Relaxed structures: F-43m BN(110) on P-4m2 AlInP2(100) [zincblende (110)]

8 cells of BN(110) on 3 of AlInP2(100), with [001] along [011]; the film is strained by −3.5% and −4.1% in the plane and +0.8% along its normal. The learned potential PET-MAD placed the film on the substrate, for up to three pairs of terminations. DFT then relaxed up to 6 Å on each side of the interface, with the rest of the substrate held and the rest of the film rigid, and the same atoms of each slab alone.

The interface (Al15B88In15N88P30), relaxed in r2SCAN+rVV10:
236
Lattice="3.9996 5.688 0 -7.9992 5.688 0 0 0 46.08" pbc="T T F"
P -2.005 3.938 6.621
P 1.995 3.938 6.621
P -2.005 9.625 6.621
In -4.005 5.266 7.203
In -0.006 5.266 7.203
In -4.005 10.954 7.203
Al -1.999 2.82 8.709
Al -5.999 8.508 8.709
Al -1.999 8.508 8.709
P 0 1.528 8.758
P -4 7.216 8.758
P 0 7.216 8.758
P -1.998 4.105 10.752
P 2.001 4.105 10.752
In -3.997 5.67 10.799
In 0.002 5.67 10.799
P -1.999 9.793 10.752
In -3.997 11.358 10.799
P 0 1.55 12.767
Al -2 2.844 12.767
Al 2 2.844 12.767
P -4 7.238 12.767
P 0 7.238 12.767
Al -2 8.532 12.767
In 0 0 14.767
P -2 4.138 14.767
P 2 4.138 14.767
In -4 5.688 14.767
In 0 5.688 14.767
P -2 9.826 14.767
P 0 1.55 16.767
Al -2 2.844 16.767
Al 2 2.844 16.767
P -4 7.238 16.767
P 0 7.238 16.767
Al -2 8.532 16.767
In 0 0 18.766
P -2 4.138 18.766
P 2 4.138 18.766
In -4 5.688 18.766
In 0 5.688 18.766
P -2 9.826 18.766
Al -1.958 2.847 20.738
Al -2.052 8.468 20.732
P 0.016 1.542 20.814
P -4.048 7.172 20.782
P 0.027 7.268 20.772
Al -5.991 8.541 20.779
P -1.858 4.287 22.606
In -4.09 5.408 22.628
P -2.147 9.688 22.749
P 2.002 4.163 22.787
In -3.985 11.331 22.794
In 0.118 5.827 22.867
Al -1.963 3.007 24.526
P 0.015 7.763 24.51
Al -2.242 8.061 24.524
P -4.13 6.869 24.582
P -0.08 1.707 24.712
Al -5.822 8.472 24.687
N -1.773 3.485 26.421
B -4.453 6.101 26.443
N 0.141 1.982 26.546
N -3.846 4.752 26.541
N 2.171 4.773 26.538
B -0.357 7.502 26.487
N -1.847 7.699 26.517
N -3.797 9.123 26.541
N 0.123 6.111 26.616
N -5.904 6.164 26.592
B -6.312 7.581 26.557
B -0.417 3.286 26.799
B -2.473 4.696 26.782
B 1.513 6.008 26.772
B -4.429 10.357 26.802
B -2.423 8.966 26.856
B -4.335 4.064 27.815
B -6.339 5.516 27.833
N -3.863 6.921 27.815
B -2.385 6.93 27.816
N 2.139 6.911 27.825
B -4.36 8.317 27.839
N 0.164 8.32 27.809
B -0.362 1.215 27.853
B -2.379 2.619 27.87
B 1.66 4.039 27.857
N 0.149 4.053 27.897
N -1.864 5.508 27.862
B -0.362 5.484 27.865
N -5.851 8.326 27.873
N -1.834 9.774 27.902
N -3.862 11.193 27.874
N 0.138 1.93 29.149
N -1.858 3.356 29.14
B -4.349 6.208 29.125
N -1.857 7.62 29.142
B -0.353 7.624 29.135
B -0.35 3.349 29.185
N -3.853 4.773 29.156
B -2.366 4.793 29.172
N 2.145 4.776 29.159
N -5.853 6.198 29.166
N 0.14 6.194 29.169
B 1.637 6.194 29.177
B -6.339 7.617 29.152
N -3.853 9.045 29.159
B -2.346 9.048 29.183
B -4.349 10.467 29.179
B -0.349 1.227 30.444
B -2.349 2.649 30.444
B -4.349 4.071 30.444
N 0.143 4.064 30.445
B 1.65 4.071 30.444
B -6.349 5.493 30.444
N -1.856 5.487 30.445
B -0.349 5.493 30.444
N -3.856 6.908 30.445
B -2.349 6.915 30.444
N 2.143 6.908 30.445
N -5.856 8.33 30.445
B -4.349 8.337 30.444
N 0.143 8.33 30.445
N -1.856 9.752 30.445
N -3.856 11.174 30.445
N 0.143 1.931 31.731
N -1.856 3.354 31.731
B -0.349 3.36 31.731
N -3.856 4.776 31.731
B -2.349 4.782 31.731
N 2.143 4.776 31.731
N -5.856 6.197 31.731
B -4.349 6.204 31.731
N 0.143 6.197 31.731
B 1.65 6.204 31.731
B -6.349 7.626 31.731
N -1.856 7.619 31.731
B -0.349 7.626 31.731
N -3.856 9.041 31.731
B -2.349 9.048 31.731
B -4.349 10.47 31.731
B -0.349 1.227 33.018
B -2.349 2.649 33.018
B -4.349 4.071 33.018
N 0.143 4.064 33.018
B 1.65 4.071 33.018
B -6.349 5.493 33.018
N -1.856 5.487 33.018
B -0.349 5.493 33.018
N -3.856 6.908 33.018
B -2.349 6.915 33.018
N 2.143 6.908 33.018
N -5.856 8.33 33.018
B -4.349 8.337 33.018
N 0.143 8.33 33.018
N -1.856 9.752 33.018
N -3.856 11.174 33.018
N 0.143 1.931 34.305
N -1.856 3.354 34.305
B -0.349 3.36 34.305
N -3.856 4.776 34.305
B -2.349 4.782 34.305
N 2.143 4.776 34.305
N -5.856 6.197 34.305
B -4.349 6.204 34.305
N 0.143 6.197 34.305
B 1.65 6.204 34.305
B -6.349 7.626 34.305
N -1.856 7.619 34.305
B -0.349 7.626 34.305
N -3.856 9.041 34.305
B -2.349 9.048 34.305
B -4.349 10.47 34.305
B -0.349 1.227 35.592
B -2.349 2.649 35.592
B -4.349 4.071 35.592
N 0.143 4.064 35.592
B 1.65 4.071 35.592
B -6.349 5.493 35.592
N -1.856 5.487 35.592
B -0.349 5.493 35.592
N -3.856 6.908 35.592
B -2.349 6.915 35.592
N 2.143 6.908 35.592
N -5.856 8.33 35.592
B -4.349 8.337 35.592
N 0.143 8.33 35.592
N -1.856 9.752 35.592
N -3.856 11.174 35.592
N 0.142 1.931 36.877
N -1.857 3.353 36.877
B -0.35 3.36 36.857
N -3.857 4.775 36.877
B -2.35 4.782 36.857
N 2.142 4.775 36.877
N -5.857 6.197 36.877
B -4.35 6.204 36.857
N 0.142 6.197 36.877
B 1.649 6.204 36.857
B -6.35 7.626 36.857
N -1.857 7.619 36.877
B -0.35 7.626 36.857
N -3.857 9.04 36.877
B -2.35 9.047 36.857
B -4.35 10.47 36.857
B -0.352 1.226 38.201
B -2.352 2.648 38.201
B -4.351 4.07 38.201
N 0.149 4.075 38.176
B 1.648 4.07 38.201
B -6.351 5.492 38.201
N -1.85 5.497 38.176
B -0.352 5.492 38.201
N -3.85 6.919 38.176
B -2.352 6.914 38.201
N 2.149 6.919 38.176
N -5.85 8.341 38.176
B -4.351 8.336 38.201
N 0.149 8.341 38.176
N -1.85 9.763 38.176
N -3.85 11.185 38.176
B -0.458 3.21 39.246
B -2.458 4.632 39.246
B -4.458 6.054 39.246
B 1.542 6.054 39.246
B -6.458 7.476 39.246
B -0.458 7.476 39.246
B -2.458 8.898 39.246
B -4.458 10.32 39.246
N 0.155 1.954 39.489
N -1.845 3.376 39.489
N -3.844 4.798 39.489
N 2.155 4.798 39.489
N -5.844 6.22 39.489
N 0.155 6.22 39.489
N -1.845 7.642 39.489
N -3.845 9.063 39.489
